Relaxed structures from a DFT study of NO on Se's site in free-standing monolayer 2H-MoSe2

They can include metastable forms and reference structures, such as a clean host or a free molecule. Learned potentials proposed many of the starting structures, and made any amorphous part.

A slab (Mo36NOSe71, charge +2, net moment 1 μB), relaxed in r2SCAN+rVV10:
109
Lattice="19.822 0 0 -9.911 17.1663 0 0 0 19" pbc="T T F"
Se 0.05 1.936 7.706
Se 3.355 1.938 7.83
Se -8.207 16.201 7.798
Se 4.88 16.187 7.848
Se 6.634 1.924 7.875
Se 9.912 1.918 7.897
Se 13.203 1.912 7.921
Se 1.679 4.793 7.877
Se 4.987 4.802 7.891
Se 8.276 4.796 7.913
Se 11.568 4.788 7.932
Se 0.001 7.597 7.94
Se 3.321 7.641 7.928
Se 6.627 7.658 7.935
Se 9.917 7.654 7.945
Se -4.957 10.467 7.942
Se -1.651 10.454 7.937
Se 1.655 10.468 7.931
Se 4.974 10.496 7.944
Se 11.554 10.5 7.948
Se -6.609 13.339 7.909
Se -3.298 13.323 7.903
Se -0.002 13.323 7.909
Se 3.297 13.328 7.926
Se 6.617 13.359 7.949
Se 9.9 13.36 7.934
Se -4.912 16.199 7.853
Se -1.643 16.199 7.884
Se 1.627 16.2 7.905
Se 8.259 16.169 7.864
Se 16.529 1.929 7.991
Se -1.653 4.678 7.989
Se 14.876 4.778 7.955
Se -3.294 7.592 7.962
Se 13.215 7.637 7.952
Se 8.265 10.515 7.962
Mo 3.341 0.016 9.489
Mo 6.618 0.008 9.528
Mo 0.16 0.072 9.463
Mo 1.66 2.844 9.462
Mo 4.972 2.876 9.525
Mo -4.949 14.313 9.545
Mo -8.257 14.359 9.547
Mo 9.894 0.005 9.553
Mo 8.264 2.873 9.555
Mo 11.548 2.863 9.573
Mo 14.821 2.872 9.606
Mo -3.284 5.689 9.629
Mo 0.016 5.668 9.587
Mo 3.326 5.712 9.562
Mo 6.621 5.737 9.574
Mo 9.915 5.737 9.59
Mo 13.217 5.728 9.604
Mo -1.641 8.549 9.607
Mo 1.658 8.56 9.592
Mo 4.968 8.588 9.598
Mo 8.268 8.601 9.61
Mo 11.564 8.598 9.611
Mo 14.874 8.566 9.613
Mo -6.608 11.45 9.592
Mo -3.302 11.431 9.585
Mo 0 11.425 9.584
Mo 3.305 11.428 9.593
Mo 6.609 11.466 9.617
Mo 9.919 11.476 9.616
Mo -1.653 14.296 9.557
Mo 1.636 14.294 9.569
Mo 4.939 14.326 9.58
Mo 8.268 14.352 9.584
Mo 3.279 17.149 9.57
Mo 6.421 17.061 9.583
Mo -1.454 2.761 9.669
N 18.131 0.653 9.911
O 0.228 1.947 10.547
Se 3.295 1.914 11.156
Se 6.604 1.911 11.196
Se 9.891 1.906 11.222
Se 13.165 1.891 11.24
Se 1.68 4.688 11.204
Se 4.972 4.757 11.217
Se 8.26 4.767 11.234
Se 11.554 4.764 11.248
Se 3.314 7.604 11.244
Se -1.649 10.477 11.248
Se 1.649 10.472 11.248
Se -0.013 13.344 11.23
Se 3.285 13.343 11.234
Se -6.606 13.391 11.214
Se -3.308 13.359 11.219
Se 9.935 13.425 11.245
Se -4.943 16.233 11.181
Se -1.666 16.214 11.206
Se 1.609 16.205 11.22
Se -8.198 16.297 11.184
Se 8.316 16.369 11.249
Se 16.396 1.947 11.294
Se -1.586 4.68 11.287
Se 14.859 4.777 11.275
Se -3.286 7.609 11.278
Se 0.019 7.584 11.253
Se 6.615 7.629 11.257
Se 9.914 7.635 11.266
Se 13.213 7.633 11.27
Se -4.952 10.494 11.254
Se 4.954 10.491 11.264
Se 8.266 10.511 11.273
Se 11.572 10.513 11.269
Se 6.608 13.402 11.252
Se 4.85 16.178 11.292

A slab (Mo36NOSe71, charge +2, net moment 1 μB), relaxed in r2SCAN+rVV10:
109
Lattice="19.822 0 0 -9.911 17.1663 0 0 0 19" pbc="T T F"
Se 0.056 1.939 7.693
Se 3.334 1.918 7.892
Se 6.618 1.915 7.947
Se 16.459 1.977 7.916
Se -1.652 4.796 7.878
Se 1.677 4.788 7.891
Se 4.98 4.781 7.943
Se 0.008 7.646 7.938
Se 3.317 7.634 7.946
Se 8.291 16.124 7.916
Se -8.234 16.196 7.879
Se -4.937 16.21 7.94
Se 4.887 16.172 7.863
Se 9.91 1.917 7.963
Se 13.2 1.912 7.952
Se 8.271 4.774 7.971
Se 11.564 4.778 7.983
Se 14.862 4.793 7.96
Se -3.308 7.632 7.969
Se 6.619 7.635 7.971
Se 9.92 7.634 7.985
Se 13.213 7.633 7.982
Se -4.957 10.489 7.98
Se -1.657 10.488 7.962
Se 1.648 10.491 7.955
Se 4.964 10.483 7.962
Se 8.269 10.484 7.983
Se 11.566 10.485 7.982
Se -6.607 13.345 7.97
Se -3.308 13.347 7.963
Se -0.008 13.346 7.955
Se 3.291 13.33 7.954
Se 6.605 13.335 7.951
Se 9.931 13.334 7.959
Se -1.653 16.208 7.956
Se 1.628 16.211 7.954
Mo 0.118 0.078 9.529
N 18.116 0.921 9.52
Mo 1.622 2.843 9.487
Mo -1.523 2.922 9.529
Mo 6.476 17.089 9.547
Mo 3.289 0.007 9.567
Mo 6.609 0.011 9.608
Mo 9.898 0.008 9.618
Mo 4.949 2.867 9.59
Mo 8.256 2.861 9.624
Mo 11.563 2.858 9.628
Mo 14.836 2.891 9.607
Mo -3.267 5.702 9.61
Mo 0 5.705 9.565
Mo 3.306 5.713 9.589
Mo 6.615 5.725 9.624
Mo 9.911 5.727 9.642
Mo 13.225 5.727 9.639
Mo -1.644 8.575 9.616
Mo 1.663 8.578 9.607
Mo 4.955 8.579 9.623
Mo 8.264 8.579 9.642
Mo 11.57 8.586 9.649
Mo 14.866 8.58 9.639
Mo -3.3 11.445 9.63
Mo -0.004 11.442 9.619
Mo 3.305 11.428 9.617
Mo 6.605 11.444 9.627
Mo 9.922 11.448 9.639
Mo 13.212 11.444 9.639
Mo -8.258 14.345 9.611
Mo -4.958 14.314 9.617
Mo -1.656 14.301 9.619
Mo 1.644 14.3 9.611
Mo 4.944 14.318 9.597
Mo 8.27 14.261 9.607
Mo 3.31 17.148 9.597
O 0.128 1.979 10.522
Se 3.233 1.925 11.211
Se 16.542 1.93 11.215
Se 1.632 4.697 11.21
Se 8.292 16.219 11.215
Se 6.582 1.914 11.27
Se 9.907 1.907 11.286
Se 13.224 1.892 11.272
Se -1.587 4.728 11.27
Se 4.944 4.761 11.262
Se 8.254 4.763 11.292
Se 11.568 4.764 11.293
Se 14.898 4.769 11.285
Se -3.284 7.61 11.278
Se 0.016 7.6 11.252
Se 3.297 7.603 11.269
Se 6.601 7.626 11.292
Se 9.914 7.63 11.307
Se 13.224 7.627 11.307
Se -4.948 10.494 11.295
Se -1.646 10.479 11.282
Se 1.649 10.479 11.274
Se 4.954 10.485 11.285
Se 8.259 10.496 11.293
Se 11.565 10.498 11.307
Se -0.001 13.35 11.278
Se 3.302 13.344 11.263
Se -6.614 13.377 11.279
Se -3.31 13.36 11.283
Se 6.599 13.365 11.272
Se 9.928 13.376 11.285
Se -4.972 16.24 11.254
Se -1.662 16.214 11.275
Se 1.645 16.213 11.263
Se 4.926 16.194 11.29
Se -8.261 16.287 11.271

A slab (Mo36NOSe71, charge +2, net moment 1 μB), relaxed in r2SCAN+rVV10:
109
Lattice="19.822 0 0 -9.911 17.1663 0 0 0 19" pbc="T T F"
Se -0.012 1.914 7.609
Se 3.328 1.907 7.707
Se 1.647 4.789 7.747
Se -8.249 16.192 7.707
Se -4.938 16.203 7.749
Se 8.24 16.205 7.749
Se 6.618 1.913 7.764
Se 9.916 1.908 7.787
Se 13.209 1.899 7.801
Se 4.96 4.778 7.772
Se 8.261 4.771 7.786
Se 11.566 4.773 7.798
Se 14.879 4.761 7.804
Se -3.301 7.637 7.802
Se 0.006 7.638 7.791
Se 3.305 7.627 7.792
Se 6.607 7.635 7.792
Se 9.913 7.629 7.793
Se 13.213 7.623 7.797
Se -4.953 10.487 7.788
Se -1.648 10.487 7.793
Se 1.658 10.491 7.797
Se 4.962 10.487 7.798
Se 8.255 10.486 7.792
Se 11.56 10.487 7.786
Se -6.607 13.339 7.765
Se -3.297 13.346 7.778
Se 0.01 13.346 7.79
Se 3.307 13.344 7.797
Se 9.905 13.344 7.772
Se 6.609 13.351 7.792
Se -1.643 16.207 7.778
Se 1.655 16.211 7.793
Se 4.952 16.204 7.789
Se 16.548 1.923 7.859
Se -1.651 4.733 7.859
Mo 0.022 0.032 9.334
Mo 1.636 2.827 9.333
Mo 3.296 0.002 9.378
Mo 6.606 0.006 9.422
Mo 9.908 0 9.446
Mo 4.945 2.855 9.409
Mo 8.257 2.859 9.44
Mo 0.014 5.727 9.45
Mo 3.294 5.701 9.435
Mo 6.607 5.722 9.444
Mo -6.608 11.446 9.441
Mo -3.302 11.447 9.447
Mo 9.909 11.446 9.444
Mo -8.259 14.318 9.41
Mo -4.962 14.305 9.423
Mo -1.649 14.302 9.441
Mo 8.272 14.321 9.436
Mo 6.609 17.15 9.45
Mo -1.519 2.783 9.536
Mo 11.558 2.864 9.454
Mo 14.844 2.856 9.47
Mo -3.309 5.743 9.47
Mo 9.907 5.722 9.453
Mo 13.224 5.716 9.462
Mo -1.643 8.584 9.458
Mo 1.659 8.581 9.454
Mo 4.952 8.576 9.456
Mo 8.263 8.58 9.454
Mo 11.562 8.586 9.453
Mo 14.859 8.585 9.455
Mo 0 11.442 9.454
Mo 3.312 11.438 9.458
Mo 6.613 11.45 9.456
Mo 1.655 14.306 9.453
Mo 4.96 14.303 9.454
Mo 3.308 17.156 9.458
N 0.147 1.825 10.363
Se 3.255 1.899 11.039
Se -8.278 16.259 11.041
Se 6.586 1.907 11.086
Se 9.9 1.906 11.108
Se 13.19 1.894 11.121
Se 16.484 1.88 11.091
Se 1.634 4.685 11.075
Se 4.949 4.748 11.089
Se -1.644 4.81 11.092
Se 8.251 4.762 11.106
Se 11.558 4.771 11.115
Se 14.869 4.767 11.135
Se 0.015 7.631 11.118
Se 3.301 7.602 11.109
Se 6.606 7.624 11.112
Se 9.913 7.629 11.115
Se 13.21 7.631 11.116
Se -3.306 7.657 11.122
Se -4.959 10.501 11.107
Se -1.653 10.496 11.114
Se 1.655 10.49 11.114
Se 4.964 10.486 11.117
Se 8.264 10.492 11.112
Se 11.563 10.501 11.107
Se 3.307 13.347 11.114
Se -6.617 13.369 11.086
Se -3.314 13.363 11.096
Se -0.001 13.353 11.11
Se 6.628 13.367 11.108
Se 9.926 13.368 11.09
Se -4.976 16.225 11.065
Se -1.666 16.214 11.096
Se 1.645 16.211 11.113
Se 4.962 16.199 11.119
Se 8.322 16.268 11.074
O -0.545 2.223 11.391

A slab (Mo36NOSe71, net moment 1 μB), relaxed in r2SCAN+rVV10:
109
Lattice="19.822 0 0 -9.911 17.1663 0 0 0 19" pbc="T T F"
Se -0.007 1.911 7.442
Se 3.313 1.906 7.574
Se 6.609 1.908 7.628
Se 9.912 1.909 7.642
Se 13.215 1.909 7.632
Se 16.517 1.914 7.586
Se -1.659 4.765 7.587
Se 1.655 4.781 7.566
Se 4.959 4.77 7.616
Se 8.262 4.768 7.64
Se 11.564 4.768 7.643
Se 14.867 4.768 7.626
Se -3.305 7.628 7.632
Se -0.001 7.638 7.614
Se 3.307 7.629 7.626
Se 6.61 7.63 7.638
Se 9.913 7.628 7.645
Se 13.215 7.628 7.644
Se -4.957 10.489 7.642
Se -1.654 10.492 7.637
Se 1.653 10.492 7.634
Se 4.958 10.489 7.638
Se 8.26 10.488 7.639
Se 11.564 10.488 7.641
Se -6.608 13.349 7.628
Se -3.303 13.35 7.637
Se 3.302 13.349 7.634
Se 6.609 13.349 7.626
Se 9.911 13.347 7.617
Se -0.001 13.351 7.638
Se -8.255 16.205 7.575
Se -4.948 16.208 7.613
Se -1.65 16.213 7.637
Se 1.65 16.213 7.636
Se 4.947 16.209 7.613
Se 8.25 16.203 7.566
Mo 3.29 0.008 9.244
Mo 16.537 0.003 9.242
Mo -0.013 0.066 9.174
Mo -1.589 2.822 9.199
Mo 1.59 2.838 9.172
Mo 0.006 5.704 9.243
Mo 6.598 0.002 9.284
Mo 9.911 0.001 9.296
Mo 13.223 0.002 9.285
Mo 4.934 2.861 9.264
Mo 8.253 2.86 9.295
Mo 11.569 2.86 9.297
Mo 14.887 2.856 9.274
Mo -3.29 5.706 9.275
Mo 3.29 5.701 9.264
Mo 6.602 5.718 9.29
Mo 9.912 5.721 9.301
Mo 13.222 5.717 9.297
Mo -4.952 8.578 9.298
Mo -1.65 8.575 9.285
Mo 1.651 8.575 9.281
Mo 4.953 8.578 9.292
Mo 8.259 8.583 9.299
Mo 11.564 8.583 9.302
Mo -6.61 11.449 9.295
Mo -3.305 11.443 9.296
Mo 0.001 11.442 9.293
Mo 3.305 11.443 9.293
Mo 6.611 11.448 9.292
Mo 9.911 11.451 9.291
Mo -8.27 14.324 9.265
Mo -4.962 14.312 9.284
Mo -1.654 14.306 9.295
Mo 1.654 14.305 9.293
Mo 4.961 14.31 9.281
Mo 8.27 14.327 9.265
N 0.077 1.867 10.309
Se 3.22 1.917 10.886
Se 6.578 1.91 10.938
Se 13.239 1.906 10.943
Se 16.591 1.902 10.894
Se -1.612 4.706 10.894
Se 1.618 4.693 10.893
Se 4.933 4.755 10.932
Se 14.89 4.755 10.941
Se -3.291 7.609 10.943
Se 0.004 7.596 10.926
Se 3.292 7.603 10.935
Se -1.65 10.481 10.948
Se 1.653 10.48 10.946
Se 4.957 10.489 10.949
Se -6.625 13.375 10.939
Se -3.313 13.357 10.948
Se 3.313 13.356 10.946
Se 6.624 13.374 10.935
Se 9.911 13.377 10.933
Se -4.985 16.23 10.928
Se -1.662 16.217 10.948
Se 1.66 16.215 10.948
Se 4.986 16.226 10.926
Se -8.31 16.28 10.887
Se 8.307 16.28 10.893
Se 9.91 1.907 10.953
Se 8.251 4.765 10.953
Se 11.57 4.765 10.956
Se 6.601 7.624 10.952
Se 9.911 7.629 10.959
Se 13.221 7.625 10.956
Se -4.957 10.491 10.953
Se 8.261 10.498 10.952
Se 11.561 10.499 10.953
Se 0.001 13.351 10.95
O -0.048 1.937 11.558

A slab (Mo36NOSe71, net moment 1 μB), relaxed in r2SCAN+rVV10:
109
Lattice="19.822 0 0 -9.911 17.1663 0 0 0 19" pbc="T T F"
Se 0.015 1.899 7.587
Se 3.353 1.898 7.684
Se 6.628 1.904 7.748
Se 1.641 4.782 7.732
Se -6.594 13.335 7.748
Se -8.226 16.174 7.684
Se -4.922 16.193 7.729
Se 8.242 16.215 7.732
Se 9.916 1.906 7.774
Se 13.208 1.902 7.778
Se 4.954 4.775 7.759
Se 8.256 4.772 7.772
Se 11.554 4.772 7.783
Se 14.853 4.776 7.792
Se -3.303 7.638 7.778
Se -0.007 7.609 7.789
Se 3.299 7.624 7.785
Se 6.601 7.634 7.781
Se 9.903 7.634 7.781
Se 13.208 7.635 7.783
Se -4.952 10.487 7.774
Se -1.642 10.48 7.786
Se 1.658 10.481 7.788
Se 4.957 10.49 7.789
Se 8.252 10.493 7.781
Se 11.558 10.491 7.772
Se -3.285 13.338 7.763
Se 0.015 13.343 7.78
Se 9.905 13.349 7.759
Se 3.315 13.351 7.788
Se 6.61 13.358 7.785
Se -1.631 16.203 7.763
Se 1.666 16.209 7.786
Se 4.97 16.228 7.79
Se 16.575 1.967 7.875
Se -1.675 4.69 7.875
Mo 0.047 0.016 9.303
Mo 1.662 2.813 9.303
Mo 13.222 0.006 9.447
Mo 16.54 0.006 9.446
Mo 4.959 2.848 9.391
Mo 8.256 2.859 9.424
Mo 11.556 2.86 9.439
Mo 0.006 5.7 9.446
Mo 3.288 5.694 9.42
Mo 6.6 5.719 9.428
Mo 9.901 5.724 9.436
Mo 13.199 5.731 9.444
Mo -4.957 8.589 9.439
Mo -1.653 8.574 9.447
Mo 1.648 8.57 9.444
Mo 4.951 8.576 9.443
Mo 8.253 8.587 9.439
Mo 11.556 8.591 9.436
Mo -6.607 11.448 9.424
Mo -3.299 11.441 9.432
Mo 0.007 11.439 9.441
Mo 3.308 11.442 9.446
Mo 6.611 11.451 9.443
Mo 9.91 11.452 9.428
Mo -8.247 14.309 9.391
Mo -4.947 14.3 9.404
Mo -1.643 14.3 9.426
Mo 1.66 14.302 9.441
Mo 4.965 14.315 9.444
Mo 8.276 14.332 9.421
Mo -6.595 17.159 9.354
Mo -3.295 17.162 9.404
Mo 0.005 17.164 9.432
Mo 14.805 2.88 9.458
Mo 16.472 5.766 9.458
Mo -1.443 2.74 9.556
N 0.177 1.806 10.329
Se 3.269 1.888 11.016
Se -4.965 16.218 11.044
Se -8.26 16.252 11.016
Se 6.593 1.898 11.066
Se 9.899 1.905 11.089
Se 13.186 1.901 11.118
Se 16.49 1.926 11.087
Se 1.632 4.661 11.054
Se 4.944 4.741 11.069
Se -1.682 4.783 11.087
Se 8.247 4.763 11.087
Se 11.546 4.771 11.096
Se 14.84 4.784 11.116
Se 0.003 7.608 11.103
Se 3.296 7.596 11.091
Se 6.602 7.621 11.095
Se 9.904 7.633 11.094
Se 13.204 7.643 11.097
Se -3.313 7.657 11.118
Se -4.96 10.502 11.089
Se -1.649 10.49 11.096
Se 1.655 10.481 11.1
Se 4.96 10.488 11.1
Se 8.264 10.499 11.095
Se 11.562 10.504 11.087
Se -6.606 13.368 11.066
Se -3.305 13.356 11.079
Se 0.002 13.35 11.094
Se 3.314 13.353 11.1
Se 6.633 13.375 11.091
Se 9.929 13.375 11.07
Se -1.657 16.211 11.078
Se 1.653 16.211 11.096
Se 4.976 16.221 11.103
Se 8.343 16.283 11.054
O -0.473 2.18 11.413

A slab (Mo36NOSe71, charge +1), relaxed in r2SCAN+rVV10:
109
Lattice="19.822 0 0 -9.911 17.1663 0 0 0 19" pbc="T T F"
Se -0.011 1.915 7.61
Se 3.33 1.908 7.711
Se 1.649 4.786 7.749
Se -8.247 16.19 7.711
Se -4.938 16.203 7.747
Se 8.243 16.206 7.749
Se 6.619 1.91 7.765
Se 9.914 1.909 7.788
Se 13.209 1.901 7.799
Se 4.959 4.779 7.772
Se 8.262 4.773 7.786
Se 11.566 4.772 7.796
Se 14.876 4.763 7.805
Se -3.301 7.637 7.8
Se 0.005 7.638 7.792
Se 3.308 7.628 7.794
Se 6.609 7.633 7.792
Se 9.91 7.63 7.793
Se 13.213 7.625 7.796
Se -4.956 10.488 7.788
Se -1.646 10.489 7.794
Se 1.66 10.489 7.795
Se 4.96 10.487 7.798
Se 8.257 10.488 7.792
Se 11.56 10.485 7.786
Se -6.604 13.34 7.765
Se -3.296 13.344 7.778
Se 0.008 13.347 7.79
Se 3.309 13.345 7.795
Se 6.61 13.349 7.794
Se 9.903 13.343 7.772
Se -1.641 16.21 7.778
Se 1.656 16.208 7.794
Se 4.951 16.204 7.791
Se 16.548 1.922 7.86
Se -1.649 4.735 7.862
Mo 0.022 0.034 9.335
Mo 1.635 2.826 9.335
Mo 3.3 0.002 9.377
Mo 6.605 0.001 9.421
Mo 9.911 0 9.444
Mo 4.949 2.859 9.409
Mo 8.255 2.862 9.439
Mo 0.019 5.729 9.449
Mo 3.294 5.7 9.435
Mo 6.606 5.72 9.442
Mo -6.611 11.447 9.439
Mo -3.304 11.444 9.444
Mo 9.912 11.447 9.442
Mo -8.261 14.312 9.409
Mo -4.958 14.307 9.421
Mo -1.65 14.305 9.439
Mo 8.273 14.324 9.435
Mo 6.611 17.147 9.449
Mo -1.517 2.783 9.536
Mo 11.559 2.863 9.452
Mo 14.843 2.855 9.468
Mo -3.31 5.745 9.468
Mo 9.91 5.723 9.45
Mo 13.219 5.72 9.459
Mo -1.646 8.584 9.456
Mo 1.657 8.58 9.453
Mo 4.958 8.577 9.454
Mo 8.26 8.583 9.452
Mo 11.562 8.584 9.45
Mo 14.863 8.586 9.452
Mo 0.005 11.442 9.451
Mo 3.31 11.441 9.455
Mo 6.614 11.446 9.454
Mo 1.656 14.302 9.451
Mo 4.961 14.302 9.452
Mo 3.306 17.161 9.456
N 0.145 1.824 10.363
Se 3.26 1.9 11.036
Se -8.275 16.255 11.036
Se 6.588 1.904 11.082
Se 9.899 1.907 11.103
Se 13.189 1.896 11.119
Se 16.482 1.878 11.087
Se 1.636 4.684 11.074
Se 4.949 4.749 11.088
Se -1.644 4.814 11.086
Se 8.253 4.765 11.103
Se 11.557 4.77 11.112
Se 14.865 4.769 11.13
Se 0.014 7.633 11.115
Se 3.304 7.604 11.104
Se 6.608 7.622 11.109
Se 9.91 7.63 11.11
Se 13.21 7.634 11.112
Se -3.306 7.657 11.12
Se -4.961 10.502 11.103
Se -1.651 10.498 11.108
Se 1.657 10.488 11.111
Se 4.962 10.487 11.113
Se 8.266 10.494 11.109
Se 11.563 10.498 11.103
Se 3.308 13.348 11.111
Se -6.615 13.369 11.082
Se -3.312 13.36 11.092
Se -0.003 13.353 11.105
Se 6.629 13.364 11.103
Se 9.924 13.367 11.087
Se -4.975 16.224 11.064
Se -1.663 16.216 11.092
Se 1.646 16.208 11.108
Se 4.96 16.199 11.115
Se 8.324 16.268 11.073
O -0.551 2.225 11.39

A slab (Mo36NOSe71, charge +1, net moment 2 μB), relaxed in r2SCAN+rVV10:
109
Lattice="19.822 0 0 -9.911 17.1663 0 0 0 19" pbc="T T F"
Se 0 1.906 7.461
Se 3.311 1.913 7.563
Se 6.609 1.913 7.613
Se 9.912 1.911 7.621
Se 13.216 1.913 7.614
Se 16.515 1.912 7.568
Se -1.66 4.769 7.567
Se 1.661 4.771 7.563
Se 4.962 4.772 7.604
Se 8.263 4.771 7.623
Se 11.561 4.77 7.624
Se 14.861 4.771 7.604
Se -3.308 7.626 7.614
Se 0.001 7.633 7.599
Se 3.31 7.626 7.613
Se 6.612 7.63 7.623
Se 9.911 7.629 7.626
Se 13.211 7.63 7.624
Se -4.959 10.488 7.621
Se -1.653 10.49 7.617
Se 1.655 10.489 7.617
Se 4.959 10.488 7.621
Se 8.261 10.487 7.624
Se 11.562 10.486 7.624
Se -6.612 13.348 7.614
Se -3.305 13.349 7.617
Se 3.306 13.35 7.617
Se 6.614 13.348 7.615
Se 9.911 13.344 7.605
Se 0 13.351 7.617
Se -8.262 16.203 7.567
Se -4.952 16.21 7.599
Se -1.651 16.215 7.616
Se 1.652 16.214 7.617
Se 4.952 16.21 7.6
Se 8.262 16.205 7.568
Mo 0.002 0.046 9.189
Mo 3.283 0.013 9.233
Mo 16.537 0.01 9.236
Mo -1.61 2.838 9.19
Mo 1.613 2.838 9.183
Mo 0.003 5.697 9.233
Mo 6.598 0.004 9.267
Mo 9.912 0.003 9.276
Mo 13.225 0.004 9.268
Mo 4.933 2.863 9.256
Mo 8.256 2.862 9.278
Mo 11.567 2.862 9.279
Mo 14.89 2.863 9.258
Mo 3.295 5.7 9.256
Mo 6.604 5.719 9.277
Mo 9.912 5.724 9.285
Mo 13.22 5.719 9.278
Mo 16.526 5.7 9.258
Mo -4.955 8.579 9.279
Mo -1.65 8.573 9.267
Mo 1.652 8.572 9.267
Mo 4.956 8.579 9.278
Mo 8.262 8.582 9.285
Mo 11.561 8.581 9.285
Mo -6.61 11.446 9.279
Mo -3.306 11.442 9.276
Mo 0.001 11.441 9.274
Mo 3.308 11.442 9.276
Mo 6.611 11.445 9.279
Mo 9.912 11.449 9.278
Mo -4.963 14.311 9.267
Mo -1.653 14.306 9.274
Mo 1.654 14.306 9.274
Mo 4.965 14.311 9.268
Mo 8.274 14.323 9.259
Mo 11.548 14.322 9.258
N 0.01 1.911 10.297
Se 3.238 1.912 10.889
Se 6.585 1.91 10.923
Se 9.911 1.907 10.936
Se 13.237 1.91 10.924
Se 16.582 1.908 10.891
Se -1.621 4.713 10.89
Se 1.624 4.707 10.889
Se 4.941 4.759 10.925
Se 8.255 4.766 10.939
Se 11.568 4.766 10.939
Se 14.882 4.759 10.928
Se -3.294 7.609 10.923
Se 0.001 7.597 10.913
Se 3.296 7.607 10.923
Se 6.604 7.625 10.939
Se 9.911 7.629 10.946
Se 13.219 7.626 10.939
Se -4.956 10.49 10.937
Se -1.65 10.481 10.929
Se 1.652 10.48 10.929
Se 4.956 10.489 10.937
Se 8.261 10.495 10.939
Se 11.563 10.495 10.94
Se -6.62 13.369 10.924
Se -3.31 13.356 10.929
Se 0 13.351 10.932
Se 3.312 13.356 10.929
Se 6.622 13.368 10.924
Se 9.912 13.368 10.928
Se -4.983 16.229 10.912
Se -1.66 16.217 10.929
Se 1.66 16.216 10.929
Se 4.981 16.227 10.915
Se -8.292 16.266 10.89
Se 8.294 16.267 10.891
O -0.016 1.902 11.539

A slab (Mo36NOSe71, charge +1), relaxed in r2SCAN+rVV10:
109
Lattice="19.822 0 0 -9.911 17.1663 0 0 0 19" pbc="T T F"
Se -0.012 1.9 7.451
Se 16.508 1.92 7.539
Se 8.265 16.194 7.537
Se 3.319 1.891 7.553
Se 6.609 1.907 7.608
Se 9.912 1.909 7.614
Se 13.214 1.915 7.607
Se -1.661 4.749 7.593
Se 1.648 4.787 7.552
Se 4.964 4.771 7.586
Se 8.266 4.769 7.614
Se 11.563 4.773 7.619
Se 14.865 4.774 7.609
Se -3.307 7.623 7.622
Se -0.006 7.632 7.603
Se 3.306 7.628 7.608
Se 6.613 7.632 7.614
Se 9.917 7.631 7.623
Se 13.216 7.631 7.629
Se -4.957 10.488 7.63
Se -1.657 10.484 7.626
Se 1.65 10.487 7.615
Se 4.959 10.488 7.614
Se 8.265 10.485 7.619
Se 11.566 10.488 7.629
Se -6.613 13.349 7.621
Se -3.31 13.347 7.626
Se -0.004 13.348 7.617
Se 3.302 13.345 7.607
Se 6.616 13.344 7.607
Se 9.917 13.344 7.607
Se -8.279 16.213 7.594
Se -4.954 16.203 7.602
Se -1.654 16.209 7.615
Se 1.648 16.212 7.607
Se 4.955 16.211 7.591
Mo 3.296 0.013 9.242
Mo 16.564 0.023 9.21
Mo 19.752 0.056 9.187
Mo 1.617 2.84 9.165
Mo 18.186 2.773 9.187
Mo 4.931 2.87 9.243
Mo 0.008 5.704 9.241
Mo 3.3 5.693 9.243
Mo 6.597 0 9.267
Mo 9.91 0.001 9.27
Mo 13.22 0.003 9.256
Mo 8.256 2.861 9.27
Mo 11.567 2.863 9.272
Mo 14.896 2.858 9.253
Mo 6.604 5.718 9.265
Mo 9.912 5.723 9.279
Mo 13.219 5.716 9.279
Mo 16.527 5.702 9.266
Mo -4.952 8.578 9.288
Mo -1.651 8.566 9.277
Mo 1.648 8.571 9.266
Mo 4.956 8.578 9.269
Mo 8.262 8.58 9.279
Mo 11.563 8.581 9.287
Mo -6.608 11.447 9.288
Mo -3.307 11.441 9.286
Mo 0 11.44 9.277
Mo 3.306 11.44 9.27
Mo 6.613 11.444 9.271
Mo 9.909 11.448 9.279
Mo -4.969 14.312 9.277
Mo -1.653 14.305 9.277
Mo 1.656 14.305 9.267
Mo 4.962 14.305 9.255
Mo 8.274 14.33 9.252
Mo 11.551 14.32 9.265
N 0.138 1.98 10.314
Se 3.239 1.92 10.886
Se 6.581 1.915 10.914
Se 9.91 1.907 10.929
Se 13.236 1.904 10.915
Se 16.58 1.894 10.898
Se -1.617 4.683 10.879
Se 1.632 4.703 10.886
Se 4.944 4.759 10.915
Se 8.253 4.765 10.93
Se 11.565 4.763 10.937
Se 14.882 4.753 10.928
Se -3.295 7.604 10.937
Se 0.005 7.597 10.922
Se 3.299 7.6 10.913
Se 6.603 7.623 10.93
Se 9.91 7.627 10.943
Se 13.218 7.622 10.943
Se -4.955 10.489 10.947
Se -1.648 10.479 10.936
Se 1.655 10.48 10.928
Se 4.957 10.487 10.928
Se 8.258 10.492 10.937
Se 11.559 10.494 10.943
Se -6.624 13.37 10.937
Se -3.31 13.357 10.936
Se 0.005 13.352 10.931
Se 3.313 13.356 10.922
Se 6.617 13.369 10.914
Se 9.907 13.369 10.927
Se -4.978 16.23 10.923
Se -1.658 16.218 10.929
Se 1.662 16.215 10.922
Se 4.994 16.233 10.888
Se -8.314 16.282 10.879
Se 8.281 16.269 10.899
O 0.075 1.946 11.549
